Relaxed structures from a DFT study of TiCl4 adsorbed on fluorinated bixbyite In2O3(111), with 3.4 bridging F per nm²

They can include metastable forms and reference structures, such as a clean host or a free molecule. Learned potentials proposed many of the starting structures, and made any amorphous part.

A slab (Cl4F12In48O66Ti), relaxed in r2SCAN+rVV10 with the first 43 atoms held:
131
Lattice="14.3236 0 0 -7.1618 12.4046 0 0 0 30" pbc="T T F"
F 4.151 0.143 5.001
F 12.12 3.526 5
F 5.206 8.733 5
F -0.077 6.39 5.285
F 1.662 9.144 5.285
F -1.592 9.274 5.285
O 3.451 6.006 5.653
O -3.689 6.41 5.653
O 0.231 12.391 5.653
O 8.844 3.03 5.839
O 5.36 3.228 5.839
O 7.274 6.145 5.839
O 10.521 0.148 5.889
O 2.026 3.216 5.889
O 8.93 9.039 5.889
In -1.907 5.341 6.19
In 3.485 8.084 6.189
In -1.586 11.382 6.19
In 3.672 1.929 6.34
In 7.034 1.99 6.258
In 10.812 2.217 6.339
In 9.079 5.097 6.258
In 5.365 5.315 6.258
In 6.994 8.256 6.339
In -0.003 8.269 6.433
In 1.715 5.209 6.535
In -3.512 8.311 6.535
In 1.789 11.287 6.535
In 0.351 2.24 6.654
In -5.401 10.977 6.654
In 5.042 11.591 6.654
O 1.878 0.639 6.799
O 12.827 1.309 6.797
O 6.772 10.455 6.797
O -0.246 4.362 7.107
O 3.502 10.012 7.106
O -3.265 10.432 7.107
O 5.278 0.785 7.202
O 11.001 4.179 7.202
O 5.2 7.438 7.201
O -1.668 7.31 7.318
O 1.661 7.307 7.317
O -0.001 10.191 7.318
O 7.291 2.273 8.327
O 5.469 4.96 8.341
O 8.75 5.264 8.353
O 10.53 1.834 8.505
O 3.484 2.371 8.544
O 7.481 8.22 8.563
O 1.932 4.895 8.721
O -3.895 8.269 8.724
O 1.957 11.624 8.7
O 0.289 2.025 8.806
O -5.555 11.121 8.823
O 5.255 11.646 8.819
In 2.058 0.868 9.112
In 12.531 1.353 9.103
In 6.88 10.194 9.141
In 5.41 1.306 9.209
In 10.477 4.054 9.2
In 5.622 7.085 9.193
In -0.026 4.171 9.303
In -3.57 10.308 9.341
In 3.562 10.331 9.306
In 8.739 1.19 9.426
In 7.172 4.161 9.373
In -2.036 7.324 9.416
In 3.822 4.237 9.504
In 1.761 6.923 9.496
In 0.249 10.457 9.497
In 8.928 7.015 9.591
O 1.884 9.02 9.802
O -1.952 3.386 9.866
O -0.305 6.273 9.94
O 5.186 9.053 9.924
O -1.608 9.384 9.941
O -3.268 12.365 9.877
O 6.869 0.035 10.071
O 3.814 6.445 10.067
O 10.856 5.951 10.182
O 5.573 3.079 10.39
O 8.881 3.315 10.353
O 7.058 6.082 10.412
O 12.617 0.93 11.232
O 1.655 0.982 11.231
O 7.174 10.499 11.282
O 9.1 0.845 11.432
O 0.297 3.789 11.376
O -3.912 10.249 11.51
O 3.595 10.675 11.491
O 3.324 4.189 11.57
O 9.159 7.486 11.686
O 1.631 6.937 11.774
O 0.36 10.227 11.812
In -1.695 2.989 12.02
In 2.083 9.101 12.004
In 14.297 0.032 12.108
In 5.357 9.463 12.085
In -1.784 9.778 12.109
In -3.706 12.387 12.059
In 3.678 6.188 12.21
In 7.32 0.032 12.3
In 0.031 5.735 12.341
In 10.815 0.179 12.425
In 1.89 2.87 12.396
In 8.939 2.898 12.433
In 10.68 6.103 12.381
In 5.24 3.185 12.48
In 7.32 6.311 12.507
In 8.709 9.389 12.482
O -1.882 4.981 12.559
O -1.798 11.793 12.61
O 8.905 4.96 12.81
O -2.28 7.83 12.794
O 3.809 8.209 12.774
O 7.032 2.122 12.865
O 5.505 5.27 12.886
O 3.651 1.875 12.982
O 10.886 2.245 12.962
O 6.895 8.329 12.958
F -0.026 1.872 13.268
F 5.479 11.503 13.281
F -5.595 11.606 13.271
F 1.486 4.58 13.603
F 1.941 11.932 13.614
F -1.322 9.653 14.293
Cl -0.033 6.942 14.631
Ti -2.158 8.028 14.705
Cl -4.341 9.288 14.665
Cl -3.47 6.106 15.003
Cl -1.984 8.391 16.899

A slab (Cl4F12In48O66Ti), relaxed in r2SCAN+rVV10 with the first 43 atoms held:
131
Lattice="14.3236 0 0 -7.1618 12.4046 0 0 0 30" pbc="T T F"
F 4.151 0.143 5.001
F 12.12 3.526 5
F 5.206 8.733 5
F -0.077 6.39 5.285
F 1.662 9.144 5.285
F -1.592 9.274 5.285
O 3.451 6.006 5.653
O -3.689 6.41 5.653
O 0.231 12.391 5.653
O 8.844 3.03 5.839
O 5.36 3.228 5.839
O 7.274 6.145 5.839
O 10.521 0.148 5.889
O 2.026 3.216 5.889
O 8.93 9.039 5.889
In -1.907 5.341 6.19
In 3.485 8.084 6.189
In -1.586 11.382 6.19
In 3.672 1.929 6.34
In 7.034 1.99 6.258
In 10.812 2.217 6.339
In 9.079 5.097 6.258
In 5.365 5.315 6.258
In 6.994 8.256 6.339
In -0.003 8.269 6.433
In 1.715 5.209 6.535
In -3.512 8.311 6.535
In 1.789 11.287 6.535
In 0.351 2.24 6.654
In -5.401 10.977 6.654
In 5.042 11.591 6.654
O 1.878 0.639 6.799
O 12.827 1.309 6.797
O 6.772 10.455 6.797
O -0.246 4.362 7.107
O 3.502 10.012 7.106
O -3.265 10.432 7.107
O 5.278 0.785 7.202
O 11.001 4.179 7.202
O 5.2 7.438 7.201
O -1.668 7.31 7.318
O 1.661 7.307 7.317
O -0.001 10.191 7.318
O 7.28 2.263 8.338
O 5.398 4.947 8.349
O 8.695 5.199 8.32
O 10.531 1.838 8.526
O 7.457 8.213 8.515
O 3.472 2.354 8.562
O 1.943 4.87 8.713
O -3.893 8.291 8.699
O 1.96 11.616 8.722
O 0.3 2.031 8.828
O -5.555 11.136 8.823
O 5.25 11.65 8.82
In 2.055 0.863 9.145
In 12.534 1.353 9.129
In 6.883 10.187 9.111
In 5.402 1.297 9.212
In 10.481 4.04 9.205
In 5.572 7.069 9.198
In 0.006 4.157 9.344
In -3.569 10.326 9.308
In 3.563 10.325 9.333
In 7.128 4.146 9.377
In 1.826 6.939 9.394
In 8.917 6.981 9.431
In 8.735 1.203 9.457
In -2.026 7.395 9.492
In 0.275 10.478 9.501
In 3.794 4.205 9.564
O -1.598 9.537 9.785
O -1.924 3.391 9.894
O -0.166 6.315 9.936
O 1.899 8.967 9.916
O 5.195 9.052 9.883
O -3.269 12.369 9.925
O 6.865 0.063 10.114
O 10.852 5.931 10.068
O 3.742 6.411 10.133
O 5.528 3.065 10.412
O 8.86 3.337 10.376
O 6.987 6.05 10.373
O 7.206 10.478 11.245
O 12.637 0.937 11.255
O 1.66 0.967 11.288
O 9.109 0.859 11.449
O 9.044 7.472 11.433
O 0.25 3.92 11.506
O -3.872 10.201 11.504
O 3.633 10.705 11.502
O 3.263 4.191 11.665
O -1.904 7.612 11.75
O 0.364 10.234 11.782
In 5.44 9.463 12.05
In -1.755 9.664 11.995
In -1.711 3.015 12.073
In -0.396 6.021 12.131
In -3.658 12.324 12.092
In 7.153 12.383 12.123
In 2.137 9.212 12.16
In 7.319 0.011 12.316
In 3.781 6.14 12.311
In 10.646 6.329 12.29
In 10.832 0.197 12.425
In 7.358 6.301 12.449
In 8.779 9.289 12.439
In 1.846 2.852 12.461
In 8.967 2.951 12.458
In 5.259 3.135 12.513
O 3.908 8.179 12.515
O -2.115 4.976 12.638
O 1.485 6.857 12.675
O -1.78 11.609 12.75
O 7.063 2.101 12.885
O 8.989 5.04 12.864
O 5.608 5.19 12.854
O 3.669 1.824 12.97
O 10.888 2.232 13.007
O 6.964 8.319 12.989
F -0.045 1.787 13.285
F -5.54 11.41 13.29
F 5.529 11.461 13.285
F -4.117 8.126 13.612
F 1.942 11.929 13.606
Cl 1.206 4.251 14.518
F 3.328 6.264 14.463
Cl -0.79 6.998 14.65
Ti 1.539 6.765 14.67
Cl 1.857 9.103 14.727
Cl 1.618 6.625 16.88

A slab (Cl4F12In48O66Ti), relaxed in r2SCAN+rVV10 with the first 43 atoms held:
131
Lattice="14.3236 0 0 -7.1618 12.4046 0 0 0 30" pbc="T T F"
F 4.151 0.143 5.001
F 12.12 3.526 5
F 5.206 8.733 5
F -0.077 6.39 5.285
F 1.662 9.144 5.285
F -1.592 9.274 5.285
O 3.451 6.006 5.653
O -3.689 6.41 5.653
O 0.231 12.391 5.653
O 8.844 3.03 5.839
O 5.36 3.228 5.839
O 7.274 6.145 5.839
O 10.521 0.148 5.889
O 2.026 3.216 5.889
O 8.93 9.039 5.889
In -1.907 5.341 6.19
In 3.485 8.084 6.189
In -1.586 11.382 6.19
In 3.672 1.929 6.34
In 7.034 1.99 6.258
In 10.812 2.217 6.339
In 9.079 5.097 6.258
In 5.365 5.315 6.258
In 6.994 8.256 6.339
In -0.003 8.269 6.433
In 1.715 5.209 6.535
In -3.512 8.311 6.535
In 1.789 11.287 6.535
In 0.351 2.24 6.654
In -5.401 10.977 6.654
In 5.042 11.591 6.654
O 1.878 0.639 6.799
O 12.827 1.309 6.797
O 6.772 10.455 6.797
O -0.246 4.362 7.107
O 3.502 10.012 7.106
O -3.265 10.432 7.107
O 5.278 0.785 7.202
O 11.001 4.179 7.202
O 5.2 7.438 7.201
O -1.668 7.31 7.318
O 1.661 7.307 7.317
O -0.001 10.191 7.318
O 7.34 2.209 8.342
O 5.454 4.935 8.317
O 8.727 5.164 8.346
O 3.469 2.347 8.526
O 7.472 8.19 8.517
O 10.542 1.833 8.578
O 1.938 4.895 8.694
O -3.914 8.27 8.704
O 1.97 11.656 8.739
O 0.275 2.013 8.839
O -5.551 11.138 8.814
O 5.281 11.658 8.839
In 2.057 0.866 9.141
In 6.899 10.162 9.125
In 5.419 1.304 9.199
In 12.524 1.334 9.183
In 10.481 4.022 9.22
In 5.575 7.041 9.194
In 0.013 4.157 9.284
In -3.584 10.332 9.295
In 3.581 10.309 9.286
In 7.159 4.102 9.357
In 3.813 4.228 9.449
In 1.791 6.96 9.483
In 8.908 6.956 9.481
In -2.078 7.382 9.479
In 0.269 10.468 9.48
In 8.784 1.176 9.588
O -0.284 6.268 9.777
O 1.894 9.046 9.82
O -1.624 9.537 9.77
O -1.911 3.375 9.915
O 5.207 9.014 9.874
O -3.251 12.387 9.935
O 6.916 0.089 10.137
O 10.834 5.893 10.139
O 3.761 6.419 10.112
O 5.574 3.058 10.364
O 8.871 3.214 10.419
O 6.998 6.011 10.362
O 7.194 10.469 11.237
O 1.6 0.952 11.262
O 3.707 10.652 11.393
O 12.492 0.997 11.473
O 0.313 3.963 11.452
O 3.303 4.091 11.451
O 9.047 7.459 11.477
O -3.926 10.221 11.463
O 9.13 0.84 11.847
O 1.492 7.053 11.842
O -1.902 7.619 11.8
O 0.288 10.248 11.762
In -1.586 3.1 12.032
In -0.31 6.094 11.965
In 5.389 9.35 12.04
In -1.839 9.666 11.968
In 2.113 9.212 12.079
In -3.745 12.338 12.092
In 7.113 12.379 12.138
In 3.471 6.086 12.312
In -0.018 12.399 12.273
In 1.873 2.93 12.435
In 5.118 3.195 12.435
In 7.223 6.294 12.445
In 10.638 6.31 12.376
In 8.741 9.29 12.42
In 8.702 2.97 12.519
O -1.936 5.068 12.672
O 3.809 8.14 12.711
In 3.657 12.296 12.666
O 6.844 2.049 12.817
O 8.851 5.037 12.753
O -1.887 11.587 12.784
O 5.414 5.247 12.864
O 3.591 1.83 12.999
O 6.932 8.299 12.991
O 10.858 2.925 13.157
F 0.046 1.907 13.266
F 5.629 11.25 13.273
F -5.572 11.429 13.293
F 2.137 4.777 13.607
F -4.081 8.251 13.596
F 2.242 10.842 13.552
Ti 10.892 3.195 14.896
Cl 11.121 0.625 14.991
Cl 10.642 5.444 15.219
Cl 8.695 2.761 15.393
Cl -1.394 3.161 15.786

A slab (F12In48O66), relaxed in r2SCAN+rVV10 with the first 43 atoms held:
126
Lattice="14.3236 0 0 -7.1618 12.4046 0 0 0 26" pbc="T T F"
F 4.151 0.143 5.001
F 12.12 3.526 5
F 5.206 8.733 5
F -0.077 6.39 5.285
F 1.662 9.144 5.285
F -1.592 9.274 5.285
O 3.451 6.006 5.653
O -3.689 6.41 5.653
O 0.231 12.391 5.653
O 8.844 3.03 5.839
O 5.36 3.228 5.839
O 7.274 6.145 5.839
O 10.521 0.148 5.889
O 2.026 3.216 5.889
O 8.93 9.039 5.889
In -1.907 5.341 6.19
In 3.485 8.084 6.189
In -1.586 11.382 6.19
In 3.672 1.929 6.34
In 7.034 1.99 6.258
In 10.812 2.217 6.339
In 9.079 5.097 6.258
In 5.365 5.315 6.258
In 6.994 8.256 6.339
In -0.003 8.269 6.433
In 1.715 5.209 6.535
In -3.512 8.311 6.535
In 1.789 11.287 6.535
In 0.351 2.24 6.654
In -5.401 10.977 6.654
In 5.042 11.591 6.654
O 1.878 0.639 6.799
O 12.827 1.309 6.797
O 6.772 10.455 6.797
O -0.246 4.362 7.107
O 3.502 10.012 7.106
O -3.265 10.432 7.107
O 5.278 0.785 7.202
O 11.001 4.179 7.202
O 5.2 7.438 7.201
O -1.668 7.31 7.318
O 1.661 7.307 7.317
O -0.001 10.191 7.318
O 7.322 2.268 8.314
O 5.477 4.955 8.328
O 8.713 5.234 8.323
O 10.549 1.839 8.532
O 3.481 2.336 8.545
O 7.457 8.227 8.566
O 1.939 4.868 8.706
O -3.92 8.292 8.735
O 1.966 11.649 8.698
O 0.297 2.026 8.841
O -5.556 11.123 8.841
O 5.226 11.657 8.825
In 6.838 10.207 9.102
In 2.056 0.858 9.168
In 5.416 1.308 9.2
In 12.542 1.357 9.152
In 10.479 4.004 9.181
In 5.588 7.069 9.205
In 0 4.161 9.346
In -3.551 10.328 9.341
In 3.533 10.321 9.336
In 7.177 4.149 9.358
In 8.742 1.203 9.452
In 3.839 4.22 9.458
In 1.808 6.903 9.467
In 8.905 6.992 9.519
In -2.071 7.398 9.469
In 0.275 10.509 9.465
O -0.322 6.265 9.821
O 1.877 8.994 9.801
O -1.586 9.527 9.829
O -1.932 3.403 9.936
O 5.157 9.039 9.911
O -3.252 12.367 9.934
O 6.872 0.095 10.103
O 10.787 5.892 10.063
O 3.821 6.388 10.111
O 5.625 3.061 10.372
O 8.88 3.341 10.386
O 7.069 6.077 10.397
O 7.058 10.547 11.224
O 1.674 0.933 11.321
O 12.646 0.968 11.289
O 9.134 0.87 11.451
O 0.277 3.934 11.529
O 3.371 4.04 11.465
O 3.574 10.654 11.533
O -3.921 10.209 11.563
O 1.59 6.823 11.682
O 9.13 7.484 11.667
O -2.089 7.579 11.734
O 0.459 10.355 11.68
In 1.965 8.978 12.043
In -1.563 9.583 12.049
In -1.654 3.057 12.101
In -0.342 6.183 12.053
In 5.247 9.403 12.075
In -3.606 12.313 12.094
In 14.294 0.032 12.179
In 10.671 6.094 12.177
In 8.571 9.422 12.21
In 7.334 0.023 12.307
In 3.527 6.02 12.31
In 10.832 0.181 12.441
In 1.915 2.912 12.434
In 5.245 3.151 12.449
In 8.962 2.906 12.455
In 7.285 6.28 12.483
O -1.95 5.046 12.784
O 3.725 8.109 12.772
O -1.744 11.542 12.76
O 7.048 2.104 12.883
O 8.958 5.008 12.889
O 5.493 5.228 12.877
O 6.872 8.335 12.906
O 3.691 1.803 12.997
O 10.914 2.273 12.994
F -0.027 8.257 13.19
F 0.052 1.891 13.346
F 5.473 11.53 13.328
F -5.714 11.331 13.355
F 2.249 4.705 13.658
F 1.942 12.006 13.663
